Relaxed structures from a DFT study of these cases:
- a single Cu adatom on hydroxylated α-Al2O3(0001), with 15.3 bridging OH per nm²
- a 2-atom Cu cluster on hydroxylated α-Al2O3(0001), with 15.3 bridging OH per nm²
- a 3-atom Cu cluster on hydroxylated α-Al2O3(0001), with 15.3 bridging OH per nm²
- a 4-atom Cu cluster on hydroxylated α-Al2O3(0001), with 15.3 bridging OH per nm²
- a 5-atom Cu cluster on hydroxylated α-Al2O3(0001), with 15.3 bridging OH per nm²
- a 6-atom Cu cluster on hydroxylated α-Al2O3(0001), with 15.3 bridging OH per nm²

They can include metastable forms and reference structures, such as a clean host or a free molecule. Learned potentials proposed many of the starting structures, and made any amorphous part.

A slab (Al49Cu5H21O84, net moment 1 μB), relaxed in rev-vdW-DF2 with the first 35 atoms held:
159
Lattice="12.5758 0 0 -6.2879 10.891 0 0 0 26" pbc="T T F"
Al 0.001 0 2
Al 8.085 1.556 2
Al 3.594 3.112 2
Al -0.897 4.668 2
Al 7.187 6.224 2
Al 2.696 7.78 2
Al -1.796 9.336 2
O 11.002 0.59 2.137
O 1.299 1.069 2.137
O 3.871 1.453 2.137
O 6.511 2.146 2.137
O 9.383 2.625 2.137
O -0.621 3.009 2.137
O 2.019 3.702 2.137
O 4.892 4.181 2.137
O 7.464 4.565 2.137
O -2.472 5.258 2.137
O 0.401 5.737 2.137
O 2.972 6.121 2.137
O 5.612 6.814 2.137
O -4.091 7.293 2.137
O -1.519 7.677 2.137
O 1.121 8.369 2.137
O 3.994 8.848 2.137
O 6.565 9.233 2.137
O -3.37 9.925 2.137
O -0.498 10.404 2.137
O 2.074 10.788 2.137
Al 5.39 1.038 3.002
Al 0.899 2.594 3.002
Al 8.984 4.149 3.002
Al 4.492 5.705 3.002
Al 0.001 7.261 3.002
Al -4.49 8.817 3.002
Al 3.594 10.373 3.002
Al 2.695 0.519 3.304
Al 10.78 2.074 3.302
Al 6.29 3.629 3.299
Al 1.796 5.187 3.3
Al -2.693 6.743 3.3
Al 5.39 8.3 3.3
Al 0.898 9.854 3.299
O 4.271 0.067 4.302
O 6.788 0.556 4.296
O 9.601 0.933 4.298
O -0.216 1.623 4.304
O 2.298 2.115 4.304
O 5.108 2.49 4.297
O 7.869 3.177 4.297
O 10.384 3.667 4.298
O 0.62 4.045 4.304
O 3.375 4.732 4.298
O 5.889 5.225 4.296
O 8.703 5.603 4.296
O -1.116 6.289 4.3
O 1.397 6.78 4.294
O 4.209 7.155 4.297
O 6.97 7.846 4.3
O -3.094 8.336 4.301
O -0.286 8.713 4.297
O 2.475 9.403 4.292
O 4.995 9.892 4.299
O -4.775 10.268 4.304
Al 0 0 5.187
Al 8.085 1.554 5.18
Al 3.599 3.113 5.174
Al -0.897 4.665 5.181
Al 7.191 6.221 5.169
Al 2.691 7.781 5.17
Al -1.797 9.334 5.184
Al 5.389 1.034 5.64
Al 0.9 2.592 5.649
Al 8.986 4.145 5.641
Al 4.492 5.709 5.634
Al -0.009 7.264 5.637
Al -4.493 8.816 5.645
Al 3.589 10.377 5.638
O 8.357 0.119 6.498
O 11.191 0.476 6.507
O 1.118 0.96 6.516
O 3.865 1.672 6.503
O 6.694 2.033 6.5
O 9.205 2.516 6.503
O -0.617 3.23 6.511
O 2.209 3.6 6.53
O 4.704 4.073 6.503
O 7.458 4.782 6.485
O -2.285 5.143 6.507
O 0.211 5.632 6.501
O 2.961 6.33 6.495
O 5.806 6.715 6.501
O 8.299 7.187 6.519
O -1.527 7.897 6.505
O 1.3 8.26 6.495
O 3.799 8.741 6.483
O 6.565 9.441 6.522
O -3.19 9.812 6.513
O -0.686 10.296 6.504
Al 10.785 2.069 7.446
Al 6.299 3.616 7.442
Al 1.776 5.199 7.427
Al -2.684 6.735 7.449
Al 5.367 8.299 7.425
Al 0.896 9.855 7.439
Al 2.696 0.511 7.452
Al 7.184 6.218 7.75
Al 12.555 0.011 7.793
Al 8.068 1.573 7.777
Al 3.59 3.104 7.763
Al -0.916 4.682 7.783
Al 2.661 7.807 7.761
Al -1.821 9.352 7.784
H 4.034 5.324 8.517
O 9.609 1.082 8.629
O 5.121 2.642 8.631
O 0.648 4.217 8.641
O 6.009 5.118 8.595
O 8.715 5.737 8.613
O 1.535 6.671 8.648
O 4.211 7.31 8.566
O -0.276 8.862 8.626
O 5.117 9.765 8.643
O -4.764 10.418 8.643
O 6.92 0.447 8.66
H 4.838 0.608 8.722
O -0.416 1.539 8.698
O 2.444 2.019 8.685
H 0.349 2.156 8.735
O 7.665 3.097 8.676
O -2.045 3.553 8.676
H 8.412 3.734 8.725
O 3.275 4.701 8.7
O -1.31 6.211 8.689
H -0.551 6.838 8.711
O -2.963 8.22 8.675
O 2.269 9.326 8.676
H 3.031 9.948 8.708
O -2.215 10.882 8.69
O 6.796 7.736 8.763
H 7.561 8.368 8.772
H 7.287 0.177 9.517
H 9.763 1.341 9.549
H 2.826 1.74 9.534
H -1.667 3.273 9.525
H 6.187 4.944 9.547
H 4.307 7.444 9.544
H -2.59 7.936 9.525
H -0.099 9.103 9.546
H 5.299 2.89 9.554
H 0.768 4.5 9.562
H 8.857 5.912 9.555
H 1.834 6.496 9.562
H 5.322 9.518 9.561
H -4.608 10.672 9.563
Cu 3.435 4.88 10.649
Cu 6.156 7.133 10.649
Cu 4.071 6.971 11.808
Cu 5.548 5.17 11.879
Cu 3.313 4.918 12.915

A slab (Al49Cu6H21O84), relaxed in r2SCAN+rVV10 with the first 35 atoms held:
160
Lattice="12.5758 0 0 -6.2879 10.891 0 0 0 26" pbc="T T F"
Al 0.001 0 2
Al 8.085 1.556 2
Al 3.594 3.112 2
Al -0.897 4.668 2
Al 7.187 6.224 2
Al 2.696 7.78 2
Al -1.796 9.336 2
O 11.002 0.59 2.137
O 1.299 1.069 2.137
O 3.871 1.453 2.137
O 6.511 2.146 2.137
O 9.383 2.625 2.137
O -0.621 3.009 2.137
O 2.019 3.702 2.137
O 4.892 4.181 2.137
O 7.464 4.565 2.137
O -2.472 5.258 2.137
O 0.401 5.737 2.137
O 2.972 6.121 2.137
O 5.612 6.814 2.137
O -4.091 7.293 2.137
O -1.519 7.677 2.137
O 1.121 8.369 2.137
O 3.994 8.848 2.137
O 6.565 9.233 2.137
O -3.37 9.925 2.137
O -0.498 10.404 2.137
O 2.074 10.788 2.137
Al 5.39 1.038 3.002
Al 0.899 2.594 3.002
Al 8.984 4.149 3.002
Al 4.492 5.705 3.002
Al 0.001 7.261 3.002
Al -4.49 8.817 3.002
Al 3.594 10.373 3.002
Al 2.695 0.519 3.28
Al 10.78 2.076 3.281
Al 6.29 3.632 3.281
Al 1.797 5.187 3.279
Al -2.695 6.743 3.285
Al 5.391 8.298 3.283
Al 0.901 9.852 3.28
O 4.279 0.063 4.276
O 6.791 0.56 4.277
O 9.598 0.937 4.279
O -0.218 1.624 4.282
O 2.296 2.114 4.27
O 5.11 2.486 4.279
O 7.868 3.18 4.283
O 10.377 3.672 4.284
O 0.61 4.043 4.277
O 3.379 4.73 4.272
O 5.896 5.226 4.282
O 8.694 5.6 4.287
O -1.115 6.289 4.28
O 1.402 6.779 4.273
O 4.21 7.153 4.28
O 6.969 7.849 4.284
O -3.092 8.342 4.28
O -0.28 8.71 4.276
O 2.483 9.397 4.277
O 4.993 9.896 4.281
O -4.774 10.27 4.282
Al 8.088 1.558 5.144
Al 3.592 3.109 5.138
Al -1.79 9.334 5.147
Al 0.001 0.002 5.157
Al -0.9 4.671 5.155
Al 7.185 6.233 5.166
Al 2.697 7.774 5.155
Al 5.396 1.031 5.604
Al 0.887 2.598 5.606
Al 8.98 4.159 5.618
Al 4.497 5.705 5.608
Al 0.003 7.255 5.607
Al -4.489 8.824 5.621
Al 3.601 10.365 5.611
O 3.862 1.657 6.448
O 8.366 0.1 6.453
O 11.182 0.488 6.473
O 1.11 0.968 6.459
O 6.708 2.03 6.471
O 9.181 2.527 6.486
O -0.634 3.245 6.467
O 2.201 3.582 6.45
O 4.702 4.07 6.451
O 7.464 4.769 6.5
O -2.293 5.157 6.477
O 0.222 5.623 6.457
O 2.976 6.32 6.461
O 5.804 6.693 6.477
O 8.301 7.189 6.465
O -1.518 7.903 6.452
O 1.316 8.231 6.459
O 3.814 8.735 6.465
O 6.566 9.474 6.474
O -3.175 9.824 6.478
O -0.673 10.289 6.459
Al 2.678 0.517 7.383
Al 10.779 2.1 7.389
Al 6.273 3.626 7.373
Al 1.8 5.164 7.391
Al -2.689 6.772 7.412
Al 5.401 8.318 7.389
Al 0.924 9.805 7.395
Al -0.007 0.05 7.737
Al 8.092 1.497 7.703
Al 3.555 3.097 7.697
Al -0.907 4.714 7.725
Al 2.7 7.738 7.73
Al -1.782 9.331 7.713
Al 7.202 6.247 7.75
H 4.922 0.648 8.422
O 5.117 2.666 8.504
O 4.178 0.033 8.605
O 6.945 0.402 8.556
O 9.625 1.239 8.623
O -0.421 1.591 8.6
O 2.445 1.981 8.581
H 0.327 2.211 8.64
O 10.458 3.642 8.616
O 0.616 4.195 8.564
O 3.163 4.599 8.623
H 3.987 5.099 8.641
O 6.022 5.132 8.624
O 8.728 5.907 8.643
O -1.302 6.235 8.604
O 1.566 6.626 8.6
O 4.249 7.452 8.617
O 6.767 7.792 8.596
O -2.945 8.28 8.589
O -0.258 8.862 8.566
O 2.27 9.256 8.614
O 5.092 9.863 8.613
O -4.755 10.46 8.586
O 7.662 3.019 8.717
H -0.564 6.865 8.662
H 7.532 8.387 8.67
H 3.105 9.732 8.691
H 8.528 3.462 8.757
H 9.156 5.093 8.921
H 10.042 0.441 8.959
H 4.675 6.688 9.009
H 7.11 0.178 9.487
H 2.695 1.825 9.505
H 5.163 2.754 9.481
H -1.821 3.265 9.451
H 0.785 4.422 9.479
H 6.301 4.867 9.507
H 1.895 6.401 9.474
H -2.726 7.955 9.466
H -0.124 9.074 9.497
H 5.363 9.483 9.455
H -4.612 10.711 9.504
Cu 4.358 0.206 10.543
Cu 6.979 2.308 10.499
Cu 4.921 2.289 11.656
Cu 6.368 0.47 11.822
Cu 3.263 0.853 12.446
Cu -1.531 9.803 12.42

A slab (Al49Cu6H21O84), relaxed in r2SCAN+rVV10 with the first 35 atoms held:
160
Lattice="12.5758 0 0 -6.2879 10.891 0 0 0 26" pbc="T T F"
Al 0.001 0 2
Al 8.085 1.556 2
Al 3.594 3.112 2
Al -0.897 4.668 2
Al 7.187 6.224 2
Al 2.696 7.78 2
Al -1.796 9.336 2
O 11.002 0.59 2.137
O 1.299 1.069 2.137
O 3.871 1.453 2.137
O 6.511 2.146 2.137
O 9.383 2.625 2.137
O -0.621 3.009 2.137
O 2.019 3.702 2.137
O 4.892 4.181 2.137
O 7.464 4.565 2.137
O -2.472 5.258 2.137
O 0.401 5.737 2.137
O 2.972 6.121 2.137
O 5.612 6.814 2.137
O -4.091 7.293 2.137
O -1.519 7.677 2.137
O 1.121 8.369 2.137
O 3.994 8.848 2.137
O 6.565 9.233 2.137
O -3.37 9.925 2.137
O -0.498 10.404 2.137
O 2.074 10.788 2.137
Al 5.39 1.038 3.002
Al 0.899 2.594 3.002
Al 8.984 4.149 3.002
Al 4.492 5.705 3.002
Al 0.001 7.261 3.002
Al -4.49 8.817 3.002
Al 3.594 10.373 3.002
Al 2.695 0.52 3.28
Al 10.779 2.074 3.281
Al 6.289 3.63 3.282
Al 1.798 5.186 3.281
Al -2.694 6.742 3.278
Al 5.389 8.299 3.279
Al 0.9 9.855 3.28
O 4.277 0.067 4.277
O 6.788 0.559 4.28
O 9.596 0.933 4.279
O -0.216 1.623 4.279
O 2.299 2.114 4.281
O 5.106 2.488 4.282
O 7.869 3.177 4.281
O 10.382 3.672 4.281
O 0.616 4.045 4.28
O 3.379 4.733 4.283
O 5.89 5.227 4.279
O 8.702 5.6 4.279
O -1.112 6.287 4.279
O 1.399 6.781 4.28
O 4.209 7.155 4.281
O 6.969 7.845 4.276
O -3.093 8.34 4.276
O -0.282 8.711 4.277
O 2.478 9.401 4.28
O 4.99 9.894 4.277
O -4.777 10.268 4.279
Al -0.895 4.666 5.15
Al 7.187 6.224 5.141
Al -1.793 9.337 5.141
Al 12.571 0 5.153
Al 8.085 1.555 5.159
Al 3.595 3.111 5.16
Al 2.696 7.778 5.154
Al 5.391 1.038 5.613
Al 0.898 2.594 5.612
Al 8.983 4.146 5.615
Al 4.49 5.702 5.617
Al 0.004 7.259 5.608
Al -4.493 8.825 5.605
Al 3.586 10.377 5.613
O 8.289 7.186 6.45
O 8.358 0.121 6.468
O 11.185 0.475 6.467
O 1.107 0.959 6.459
O 3.872 1.668 6.476
O 6.695 2.032 6.471
O 9.2 2.519 6.469
O -0.625 3.23 6.462
O 2.208 3.588 6.468
O 4.71 4.072 6.474
O 7.458 4.784 6.457
O -2.282 5.15 6.479
O 0.215 5.63 6.474
O 2.974 6.343 6.47
O 5.796 6.704 6.477
O -1.525 7.885 6.452
O 1.308 8.256 6.465
O 3.805 8.743 6.463
O 6.558 9.446 6.461
O -3.174 9.829 6.456
O -0.682 10.293 6.468
Al 2.679 0.524 7.384
Al 10.778 2.068 7.402
Al 6.292 3.624 7.406
Al 1.809 5.181 7.402
Al -2.711 6.743 7.381
Al 5.371 8.303 7.382
Al 0.908 9.849 7.41
Al 12.555 0.02 7.729
Al 8.063 1.573 7.735
Al 3.577 3.129 7.739
Al -0.905 4.662 7.715
Al 7.176 6.214 7.701
Al 2.675 7.797 7.727
Al -1.798 9.332 7.695
O -2.969 8.239 8.526
H 7.565 8.416 8.473
O -0.272 8.865 8.547
O -4.755 10.437 8.54
O 6.922 0.444 8.602
H 4.881 0.62 8.616
O 9.605 1.102 8.575
O -0.426 1.541 8.621
O 2.438 1.993 8.589
O 5.118 2.654 8.579
O 7.662 3.097 8.627
O -2.043 3.568 8.614
O 0.63 4.207 8.57
O 3.171 4.65 8.634
O 6.051 5.124 8.621
O 8.72 5.781 8.558
O -1.256 6.221 8.645
O 1.54 6.67 8.602
H -0.494 6.836 8.567
O 4.225 7.334 8.581
O 6.819 7.789 8.609
O 2.278 9.318 8.625
O 5.147 9.775 8.606
O -2.164 10.886 8.649
H 0.33 2.152 8.656
H 8.413 3.712 8.676
H 3.922 5.266 8.681
H 3.025 9.94 8.66
H 7.216 0.174 9.476
H 9.769 1.321 9.493
H 2.658 1.75 9.493
H 5.283 2.874 9.497
H -1.702 3.298 9.47
H 0.803 4.41 9.49
H 6.42 4.865 9.472
H 8.814 6.019 9.502
H 1.856 6.428 9.476
H 4.342 7.612 9.492
H -2.857 8.092 9.485
H -0.18 8.966 9.502
H 5.463 9.569 9.493
H -4.606 10.45 9.499
Cu -1.705 6.482 10.592
Cu 7.162 7.754 10.602
Cu -2.445 10.341 10.558
Cu -3.634 6.908 11.818
Cu -1.856 8.467 11.803
Cu -4.089 9.251 11.786

A slab (Al49Cu6H21O84), relaxed in r2SCAN+rVV10 with the first 35 atoms held:
160
Lattice="12.5758 0 0 -6.2879 10.891 0 0 0 26" pbc="T T F"
Al 0.001 0 2
Al 8.085 1.556 2
Al 3.594 3.112 2
Al -0.897 4.668 2
Al 7.187 6.224 2
Al 2.696 7.78 2
Al -1.796 9.336 2
O 11.002 0.59 2.137
O 1.299 1.069 2.137
O 3.871 1.453 2.137
O 6.511 2.146 2.137
O 9.383 2.625 2.137
O -0.621 3.009 2.137
O 2.019 3.702 2.137
O 4.892 4.181 2.137
O 7.464 4.565 2.137
O -2.472 5.258 2.137
O 0.401 5.737 2.137
O 2.972 6.121 2.137
O 5.612 6.814 2.137
O -4.091 7.293 2.137
O -1.519 7.677 2.137
O 1.121 8.369 2.137
O 3.994 8.848 2.137
O 6.565 9.233 2.137
O -3.37 9.925 2.137
O -0.498 10.404 2.137
O 2.074 10.788 2.137
Al 5.39 1.038 3.002
Al 0.899 2.594 3.002
Al 8.984 4.149 3.002
Al 4.492 5.705 3.002
Al 0.001 7.261 3.002
Al -4.49 8.817 3.002
Al 3.594 10.373 3.002
Al 2.697 0.52 3.279
Al 10.779 2.076 3.279
Al 6.288 3.631 3.283
Al 1.798 5.187 3.283
Al -2.693 6.742 3.28
Al 5.389 8.297 3.28
Al 0.9 9.854 3.281
O 4.278 0.065 4.279
O 6.788 0.558 4.279
O 9.596 0.933 4.279
O -0.217 1.623 4.273
O 2.299 2.114 4.278
O 5.105 2.487 4.282
O 7.868 3.177 4.281
O 10.382 3.671 4.279
O 0.613 4.043 4.28
O 3.379 4.733 4.282
O 5.891 5.228 4.281
O 8.699 5.6 4.279
O -1.113 6.288 4.281
O 1.4 6.781 4.279
O 4.209 7.156 4.281
O 6.971 7.843 4.278
O -3.093 8.339 4.279
O -0.282 8.712 4.279
O 2.479 9.401 4.28
O 4.991 9.896 4.276
O -4.773 10.267 4.276
Al 0 0.002 5.134
Al 7.188 6.224 5.148
Al -1.792 9.334 5.146
Al 8.083 1.555 5.154
Al 3.595 3.112 5.159
Al -0.899 4.668 5.156
Al 2.696 7.778 5.155
Al 5.389 1.036 5.612
Al 0.898 2.599 5.606
Al 8.98 4.151 5.611
Al 4.49 5.702 5.618
Al 0.001 7.257 5.616
Al -4.487 8.816 5.607
Al 3.588 10.376 5.612
O 1.102 0.96 6.448
O 6.555 9.443 6.447
O 8.362 0.122 6.468
O 11.187 0.49 6.464
O 3.87 1.665 6.474
O 6.693 2.03 6.471
O 9.191 2.52 6.463
O -0.623 3.223 6.47
O 2.208 3.589 6.461
O 4.708 4.07 6.473
O 7.46 4.785 6.465
O -2.287 5.142 6.468
O 0.218 5.624 6.467
O 2.977 6.343 6.472
O 5.797 6.704 6.48
O 8.298 7.183 6.467
O -1.524 7.895 6.46
O 1.308 8.253 6.468
O 3.804 8.743 6.459
O -3.174 9.825 6.462
O -0.681 10.297 6.475
Al 2.682 0.522 7.379
Al 10.759 2.082 7.38
Al 6.286 3.622 7.404
Al 1.805 5.18 7.399
Al -2.688 6.733 7.41
Al 5.369 8.302 7.384
Al 0.911 9.847 7.401
Al 8.061 1.572 7.729
Al 3.572 3.123 7.74
Al -0.912 4.689 7.73
Al 7.175 6.215 7.71
Al 2.676 7.791 7.731
Al -1.796 9.33 7.706
Al 6.275 10.889 7.685
H 7.581 8.4 8.484
O -4.758 10.425 8.511
O 6.934 0.442 8.609
H 4.88 0.612 8.628
O 9.614 1.11 8.573
O -0.374 1.559 8.634
O 2.424 1.989 8.561
H 0.368 2.198 8.554
O 5.115 2.647 8.572
O 7.661 3.095 8.625
O -2.048 3.553 8.594
O 0.626 4.196 8.565
O 3.169 4.644 8.631
O 6.04 5.12 8.615
O 8.706 5.772 8.579
O -1.325 6.202 8.624
O 1.55 6.661 8.608
O 4.229 7.347 8.59
O 6.826 7.785 8.614
O -2.962 8.243 8.562
O -0.266 8.869 8.561
O 2.278 9.318 8.623
O 5.136 9.795 8.568
H 8.411 3.712 8.658
H 3.922 5.256 8.682
H -0.586 6.829 8.679
H 3.033 9.929 8.658
O -2.16 10.876 8.659
H 7.273 0.175 9.467
H 9.741 1.339 9.496
H 2.514 1.78 9.504
H 5.261 2.845 9.498
H -1.754 3.333 9.482
H 0.802 4.387 9.487
H 6.389 4.848 9.467
H 8.875 6.004 9.494
H 1.898 6.395 9.463
H 4.346 7.649 9.496
H -2.847 8.111 9.511
H -0.108 9.036 9.49
H 5.379 9.649 9.503
H -4.672 10.549 9.476
Cu -0.178 1.045 10.578
Cu 6.858 8.111 10.601
Cu -2.733 10.641 10.564
Cu 1.772 0.629 11.777
Cu -4.069 9.205 11.817
Cu 6.256 9.982 11.824

A slab (Al49Cu6H21O84), relaxed in PBEsol with the first 35 atoms held:
160
Lattice="12.5758 0 0 -6.2879 10.891 0 0 0 26" pbc="T T F"
Al 0.001 0 2
Al 8.085 1.556 2
Al 3.594 3.112 2
Al -0.897 4.668 2
Al 7.187 6.224 2
Al 2.696 7.78 2
Al -1.796 9.336 2
O 11.002 0.59 2.137
O 1.299 1.069 2.137
O 3.871 1.453 2.137
O 6.511 2.146 2.137
O 9.383 2.625 2.137
O -0.621 3.009 2.137
O 2.019 3.702 2.137
O 4.892 4.181 2.137
O 7.464 4.565 2.137
O -2.472 5.258 2.137
O 0.401 5.737 2.137
O 2.972 6.121 2.137
O 5.612 6.814 2.137
O -4.091 7.293 2.137
O -1.519 7.677 2.137
O 1.121 8.369 2.137
O 3.994 8.848 2.137
O 6.565 9.233 2.137
O -3.37 9.925 2.137
O -0.498 10.404 2.137
O 2.074 10.788 2.137
Al 5.39 1.038 3.002
Al 0.899 2.594 3.002
Al 8.984 4.149 3.002
Al 4.492 5.705 3.002
Al 0.001 7.261 3.002
Al -4.49 8.817 3.002
Al 3.594 10.373 3.002
Al 2.695 0.52 3.292
Al 10.779 2.074 3.293
Al 6.289 3.63 3.295
Al 1.798 5.186 3.293
Al -2.694 6.742 3.291
Al 5.389 8.299 3.292
Al 0.9 9.855 3.293
O 4.277 0.069 4.286
O 6.787 0.557 4.289
O 9.598 0.933 4.288
O -0.218 1.624 4.289
O 2.298 2.112 4.29
O 5.108 2.488 4.291
O 7.868 3.179 4.291
O 10.381 3.671 4.29
O 0.619 4.045 4.29
O 3.377 4.734 4.292
O 5.889 5.225 4.289
O 8.706 5.599 4.289
O -1.114 6.288 4.289
O 1.397 6.779 4.29
O 4.211 7.155 4.29
O 6.968 7.847 4.285
O -3.094 8.338 4.285
O -0.281 8.711 4.287
O 2.477 9.402 4.289
O 4.989 9.892 4.286
O -4.774 10.268 4.288
Al 8.085 1.555 5.171
Al 3.596 3.11 5.172
Al -0.895 4.666 5.162
Al 7.188 6.224 5.154
Al 2.696 7.778 5.166
Al -1.793 9.336 5.153
Al 6.283 10.89 5.166
Al 5.391 1.036 5.625
Al 0.897 2.592 5.624
Al 8.984 4.147 5.627
Al 4.49 5.702 5.629
Al 0.002 7.259 5.621
Al -4.493 8.824 5.618
Al 3.585 10.376 5.624
O 8.357 0.122 6.485
O 11.185 0.473 6.486
O 1.106 0.957 6.477
O 3.872 1.668 6.494
O 6.695 2.032 6.49
O 9.2 2.518 6.487
O -0.625 3.231 6.478
O 2.208 3.586 6.487
O 4.709 4.071 6.492
O 7.458 4.784 6.474
O -2.282 5.151 6.501
O 0.214 5.629 6.494
O 2.973 6.345 6.486
O 5.797 6.704 6.496
O 8.289 7.184 6.469
O -1.528 7.884 6.47
O 1.306 8.255 6.486
O 3.803 8.743 6.48
O 6.557 9.446 6.478
O -3.172 9.829 6.475
O -0.681 10.292 6.487
Al 2.678 0.524 7.403
Al 10.779 2.067 7.419
Al 6.292 3.623 7.424
Al 1.809 5.181 7.42
Al -2.713 6.744 7.409
Al 5.369 8.304 7.399
Al 0.908 9.849 7.432
Al -0.905 4.661 7.741
Al 7.176 6.213 7.727
Al -1.798 9.331 7.721
Al 12.553 0.02 7.759
Al 8.062 1.573 7.761
Al 3.575 3.129 7.766
Al 2.674 7.798 7.753
H 7.585 8.435 8.49
O 6.913 0.442 8.633
H 4.904 0.64 8.642
O 9.607 1.085 8.6
O 2.426 1.991 8.617
O 5.121 2.636 8.604
O -2.049 3.562 8.645
O 0.634 4.188 8.595
O 8.721 5.768 8.595
O 1.535 6.665 8.633
H -0.475 6.855 8.597
O 4.228 7.319 8.606
O 6.826 7.799 8.638
O -2.98 8.239 8.556
O -0.269 8.847 8.576
O 5.14 9.77 8.639
O -4.75 10.421 8.562
O 4.134 0.006 8.681
O -0.425 1.549 8.651
H 0.347 2.165 8.671
O 7.665 3.105 8.657
H 8.429 3.729 8.691
O 3.175 4.658 8.664
O 6.043 5.119 8.651
H 3.939 5.282 8.695
O -1.246 6.226 8.683
O 2.283 9.327 8.656
H 3.041 9.958 8.675
H 7.253 0.137 9.491
H 9.775 1.338 9.518
H 2.684 1.71 9.512
H 5.289 2.89 9.522
H -1.654 3.257 9.479
H 0.808 4.429 9.515
H 6.46 4.833 9.483
H 8.812 6.051 9.543
H 1.903 6.39 9.488
H 4.351 7.628 9.517
H -2.85 8.086 9.53
H -0.214 8.973 9.543
H 5.509 9.535 9.512
H -4.578 10.411 9.533
Cu -1.724 6.51 10.597
Cu 7.169 7.777 10.608
Cu -2.453 10.345 10.561
Cu -3.641 6.931 11.837
Cu -1.864 8.485 11.822
Cu -4.092 9.27 11.806

A slab (Al49Cu6H21O84), relaxed in rev-vdW-DF2 with the first 35 atoms held:
160
Lattice="12.5758 0 0 -6.2879 10.891 0 0 0 26" pbc="T T F"
Al 0.001 0 2
Al 8.085 1.556 2
Al 3.594 3.112 2
Al -0.897 4.668 2
Al 7.187 6.224 2
Al 2.696 7.78 2
Al -1.796 9.336 2
O 11.002 0.59 2.137
O 1.299 1.069 2.137
O 3.871 1.453 2.137
O 6.511 2.146 2.137
O 9.383 2.625 2.137
O -0.621 3.009 2.137
O 2.019 3.702 2.137
O 4.892 4.181 2.137
O 7.464 4.565 2.137
O -2.472 5.258 2.137
O 0.401 5.737 2.137
O 2.972 6.121 2.137
O 5.612 6.814 2.137
O -4.091 7.293 2.137
O -1.519 7.677 2.137
O 1.121 8.369 2.137
O 3.994 8.848 2.137
O 6.565 9.233 2.137
O -3.37 9.925 2.137
O -0.498 10.404 2.137
O 2.074 10.788 2.137
Al 5.39 1.038 3.002
Al 0.899 2.594 3.002
Al 8.984 4.149 3.002
Al 4.492 5.705 3.002
Al 0.001 7.261 3.002
Al -4.49 8.817 3.002
Al 3.594 10.373 3.002
Al 2.695 0.52 3.3
Al 10.779 2.074 3.302
Al 6.289 3.63 3.303
Al 1.799 5.186 3.301
Al -2.694 6.742 3.299
Al 5.389 8.299 3.3
Al 0.9 9.855 3.301
O 4.275 0.068 4.296
O 6.789 0.557 4.299
O 9.598 0.934 4.299
O -0.218 1.623 4.299
O 2.299 2.112 4.3
O 5.107 2.489 4.302
O 7.868 3.178 4.301
O 10.382 3.67 4.3
O 0.618 4.046 4.299
O 3.377 4.733 4.302
O 5.89 5.225 4.298
O 8.704 5.601 4.298
O -1.115 6.288 4.299
O 1.399 6.778 4.299
O 4.21 7.157 4.3
O 6.967 7.846 4.295
O -3.093 8.337 4.295
O -0.281 8.712 4.296
O 2.476 9.401 4.299
O 4.991 9.892 4.296
O -4.775 10.269 4.298
Al 12.571 -0.001 5.18
Al 8.085 1.555 5.186
Al 3.595 3.111 5.186
Al -0.895 4.666 5.176
Al 7.188 6.224 5.168
Al 2.696 7.778 5.18
Al -1.794 9.336 5.167
Al 5.391 1.037 5.641
Al 0.897 2.593 5.641
Al 8.983 4.146 5.644
Al 4.489 5.702 5.645
Al 0.003 7.259 5.638
Al -4.493 8.824 5.634
Al 3.586 10.376 5.641
O 8.357 0.12 6.507
O 11.184 0.477 6.505
O 1.108 0.958 6.498
O 3.871 1.666 6.515
O 6.694 2.034 6.509
O 9.201 2.519 6.508
O -0.625 3.229 6.5
O 2.207 3.588 6.507
O 4.711 4.072 6.512
O 7.458 4.783 6.496
O -2.283 5.152 6.518
O 0.216 5.63 6.514
O 2.972 6.342 6.508
O 5.795 6.705 6.515
O 8.291 7.186 6.489
O -1.526 7.884 6.492
O 1.306 8.257 6.504
O 3.806 8.743 6.501
O 6.557 9.445 6.499
O -3.175 9.829 6.495
O -0.68 10.293 6.508
Al 2.679 0.523 7.43
Al 10.779 2.067 7.447
Al 1.809 5.181 7.448
Al -2.711 6.744 7.43
Al 5.372 8.303 7.428
Al 6.292 3.623 7.451
Al 0.909 9.849 7.456
Al -1.798 9.333 7.746
Al 12.554 0.021 7.782
Al 8.063 1.574 7.787
Al 3.576 3.129 7.791
Al -0.906 4.663 7.767
Al 7.175 6.215 7.753
Al 2.675 7.798 7.779
H 7.581 8.426 8.546
O 9.607 1.088 8.631
O 2.425 1.994 8.646
O 5.119 2.639 8.635
O 0.632 4.192 8.626
O 8.721 5.768 8.617
H -0.481 6.849 8.636
O 4.227 7.319 8.636
O -2.978 8.241 8.588
O -0.27 8.851 8.605
O -4.753 10.422 8.594
O 4.13 -0.001 8.713
O 6.912 0.446 8.662
H 4.897 0.63 8.678
O -0.422 1.546 8.682
H 0.343 2.163 8.714
O 7.666 3.103 8.687
O -2.055 3.569 8.671
H 8.427 3.725 8.732
O 3.176 4.655 8.694
O 6.039 5.125 8.677
H 3.937 5.278 8.738
O -1.252 6.225 8.711
O 1.53 6.672 8.66
O 6.823 7.793 8.674
O 2.283 9.323 8.686
O 5.134 9.777 8.662
H 3.039 9.952 8.718
H 7.223 0.169 9.539
H -1.703 3.294 9.533
H 6.416 4.861 9.534
H 1.858 6.424 9.539
H 9.773 1.319 9.556
H 2.66 1.746 9.556
H 5.285 2.873 9.56
H 0.805 4.409 9.553
H 8.817 6.022 9.566
H 4.346 7.601 9.556
H -2.835 8.083 9.553
H -0.185 8.978 9.567
H 5.459 9.565 9.556
H -4.597 10.449 9.563
Cu -1.697 6.472 10.691
Cu 7.124 7.762 10.704
Cu -2.442 10.376 10.657
Cu -3.651 6.899 11.93
Cu -1.844 8.48 11.918
Cu -4.11 9.277 11.902
